Relaxed surfaces of CuAl5Ga2 (Cmcm)

Miller indices refer to the conventional cell with roughly a = 4.0 Å, b = 32.6 Å, c = 4.0 Å. A slab's termination, or an adsorbate's site, needn't be the most stable one. Unless it was free, the lattice is the bulk crystal's, which may come from another functional.

A (010) slab (10 Al, 2 Cu and 4 Ga atoms), relaxed in r2SCAN:
16
Lattice="4.0226 0 0 0 4.0169 0 0 0 28.1459" pbc="T T F"
Ga 0 1.004 7.088
Ga 2.011 3.013 7.086
Al 2.011 1.004 9.109
Al 0 3.013 9.197
Al 0 1.004 11.182
Al 2.011 3.013 11.181
Cu 2.011 1.004 12.64
Al 0 1.004 14.072
Al 2.011 3.013 14.074
Cu 0 3.013 15.505
Al 0 1.004 16.965
Al 2.011 3.013 16.964
Al 2.011 1.004 18.949
Al 0 3.013 19.037
Ga 0 1.004 21.06
Ga 2.011 3.013 21.058

A (010) slab with F added as an adsorbate (40 Al, 8 Cu, 1 F and 16 Ga atoms), relaxed in r2SCAN with the first 36 atoms held:
65
Lattice="-8.0453 0 0 -4.0226 -8.0339 0 0 0 28.1459" pbc="T T F"
Ga -8.045 -7.03 5.838
Ga -4.023 -7.03 5.838
Ga -10.057 -5.021 5.836
Ga -6.034 -5.021 5.836
Ga -8.045 -3.013 5.838
Ga -4.023 -3.013 5.838
Ga -6.034 -1.004 5.836
Ga -2.011 -1.004 5.836
Al -10.057 -7.03 7.859
Al -6.034 -7.03 7.859
Al -8.045 -5.021 7.947
Al -4.023 -5.021 7.947
Al -6.034 -3.013 7.859
Al -2.011 -3.013 7.859
Al -8.045 -1.004 7.947
Al -4.023 -1.004 7.947
Al -8.045 -7.03 9.932
Al -4.023 -7.03 9.932
Al -10.057 -5.021 9.931
Al -6.034 -5.021 9.931
Al -8.045 -3.013 9.932
Al -4.023 -3.013 9.932
Al -6.034 -1.004 9.931
Al -2.011 -1.004 9.931
Cu -10.057 -7.03 11.39
Cu -6.034 -7.03 11.39
Cu -6.034 -3.013 11.39
Cu -2.011 -3.013 11.39
Al -8.045 -7.03 12.822
Al -4.023 -7.03 12.822
Al -10.057 -5.021 12.824
Al -6.034 -5.021 12.824
Al -8.045 -3.013 12.822
Al -4.023 -3.013 12.822
Al -6.034 -1.004 12.824
Al -2.011 -1.004 12.824
Cu -8.048 -0.997 14.241
Cu -8.047 -5.02 14.266
Cu -4.02 -5.009 14.259
Cu -4.01 -1.012 14.26
Al -8.011 -7.031 15.692
Al -4.014 -7.006 15.696
Al -10.053 -5.004 15.734
Al -6.017 -4.995 15.713
Al -8.038 -2.996 15.708
Al -3.998 -3.007 15.736
Al -6.033 -0.974 15.68
Al -1.989 -1.003 15.715
Al -10.018 -7.022 17.626
Al -6.012 -2.956 17.623
Al -5.987 -6.98 17.651
Al -8.014 -4.989 17.714
Al -1.978 -2.983 17.728
Al -7.997 -0.951 17.706
Al -3.982 -0.948 17.721
Al -3.951 -4.953 17.802
Ga -7.995 -6.959 19.743
Ga -3.926 -6.995 19.728
Ga -5.992 -4.96 19.68
Ga -7.914 -2.912 19.663
Ga -1.931 -0.851 19.704
Ga -9.966 -5.038 19.79
Ga -4.02 -2.891 19.777
Ga -5.953 -0.916 19.763
F -2.864 -3.86 21.107

A (010) slab with F added as an adsorbate (40 Al, 8 Cu, 1 F and 16 Ga atoms), relaxed in r2SCAN with the first 36 atoms held:
65
Lattice="-8.0453 0 0 -4.0226 -8.0339 0 0 0 28.1459" pbc="T T F"
Ga -8.045 -7.03 5.838
Ga -4.023 -7.03 5.838
Ga -10.057 -5.021 5.836
Ga -6.034 -5.021 5.836
Ga -8.045 -3.013 5.838
Ga -4.023 -3.013 5.838
Ga -6.034 -1.004 5.836
Ga -2.011 -1.004 5.836
Al -10.057 -7.03 7.859
Al -6.034 -7.03 7.859
Al -8.045 -5.021 7.947
Al -4.023 -5.021 7.947
Al -6.034 -3.013 7.859
Al -2.011 -3.013 7.859
Al -8.045 -1.004 7.947
Al -4.023 -1.004 7.947
Al -8.045 -7.03 9.932
Al -4.023 -7.03 9.932
Al -10.057 -5.021 9.931
Al -6.034 -5.021 9.931
Al -8.045 -3.013 9.932
Al -4.023 -3.013 9.932
Al -6.034 -1.004 9.931
Al -2.011 -1.004 9.931
Cu -10.057 -7.03 11.39
Cu -6.034 -7.03 11.39
Cu -6.034 -3.013 11.39
Cu -2.011 -3.013 11.39
Al -8.045 -7.03 12.822
Al -4.023 -7.03 12.822
Al -10.057 -5.021 12.824
Al -6.034 -5.021 12.824
Al -8.045 -3.013 12.822
Al -4.023 -3.013 12.822
Al -6.034 -1.004 12.824
Al -2.011 -1.004 12.824
Cu -8.037 -5.019 14.249
Cu -4.031 -5.019 14.249
Cu -8.05 -0.995 14.264
Cu -4.018 -0.995 14.264
Al -8.029 -7.018 15.717
Al -4.039 -7.018 15.717
Al -10.057 -4.977 15.677
Al -6.034 -5.01 15.717
Al -8.032 -2.987 15.695
Al -4.036 -2.987 15.695
Al -6.034 -0.969 15.719
Al -2.011 -0.98 15.754
Al -10.057 -6.956 17.615
Al -2.011 -2.984 17.629
Al -6.034 -6.969 17.735
Al -8.054 -4.926 17.7
Al -4.014 -4.926 17.7
Al -6.034 -2.934 17.67
Al -8.056 -0.923 17.796
Al -4.012 -0.923 17.796
Ga -8.184 -6.818 19.694
Ga -3.884 -6.818 19.694
Ga -6.034 -4.947 19.745
Ga -7.978 -2.956 19.734
Ga -4.09 -2.956 19.734
Ga -2.011 -1.035 19.7
Ga -10.057 -4.758 19.771
Ga -6.034 -0.878 19.76
F -2.011 -0.343 21.358

A (010) slab (40 Al, 8 Cu and 16 Ga atoms), relaxed in r2SCAN with the first 36 atoms held:
64
Lattice="-8.0453 0 0 -4.0226 -8.0339 0 0 0 28.1459" pbc="T T F"
Ga -8.045 -7.03 5.838
Ga -4.023 -7.03 5.838
Ga -10.057 -5.021 5.836
Ga -6.034 -5.021 5.836
Ga -8.045 -3.013 5.838
Ga -4.023 -3.013 5.838
Ga -6.034 -1.004 5.836
Ga -2.011 -1.004 5.836
Al -10.057 -7.03 7.859
Al -6.034 -7.03 7.859
Al -8.045 -5.021 7.947
Al -4.023 -5.021 7.947
Al -6.034 -3.013 7.859
Al -2.011 -3.013 7.859
Al -8.045 -1.004 7.947
Al -4.023 -1.004 7.947
Al -8.045 -7.03 9.932
Al -4.023 -7.03 9.932
Al -10.057 -5.021 9.931
Al -6.034 -5.021 9.931
Al -8.045 -3.013 9.932
Al -4.023 -3.013 9.932
Al -6.034 -1.004 9.931
Al -2.011 -1.004 9.931
Cu -10.057 -7.03 11.39
Cu -6.034 -7.03 11.39
Cu -6.034 -3.013 11.39
Cu -2.011 -3.013 11.39
Al -8.045 -7.03 12.822
Al -4.023 -7.03 12.822
Al -10.057 -5.021 12.824
Al -6.034 -5.021 12.824
Al -8.045 -3.013 12.822
Al -4.023 -3.013 12.822
Al -6.034 -1.004 12.824
Al -2.011 -1.004 12.824
Cu -8.045 -5.02 14.253
Cu -4.022 -5.021 14.253
Cu -8.045 -1.003 14.256
Cu -4.022 -1.004 14.255
Al -8.041 -7.027 15.712
Al -4.019 -7.026 15.713
Al -10.055 -5.017 15.714
Al -6.032 -5.016 15.714
Al -8.042 -3.01 15.711
Al -4.019 -3.012 15.712
Al -6.032 -1.001 15.715
Al -2.009 -0.999 15.715
Al -10.047 -7.019 17.672
Al -6.025 -7.018 17.672
Al -8.037 -5.01 17.738
Al -4.013 -5.01 17.74
Al -6.026 -3.003 17.671
Al -2.003 -3.002 17.668
Al -8.036 -0.993 17.737
Al -4.014 -0.993 17.737
Ga -8.027 -7.013 19.732
Ga -3.997 -7.014 19.733
Ga -10.042 -4.997 19.74
Ga -6.021 -4.999 19.734
Ga -8.031 -2.993 19.727
Ga -4.003 -2.992 19.73
Ga -6.02 -0.985 19.74
Ga -1.996 -0.974 19.739
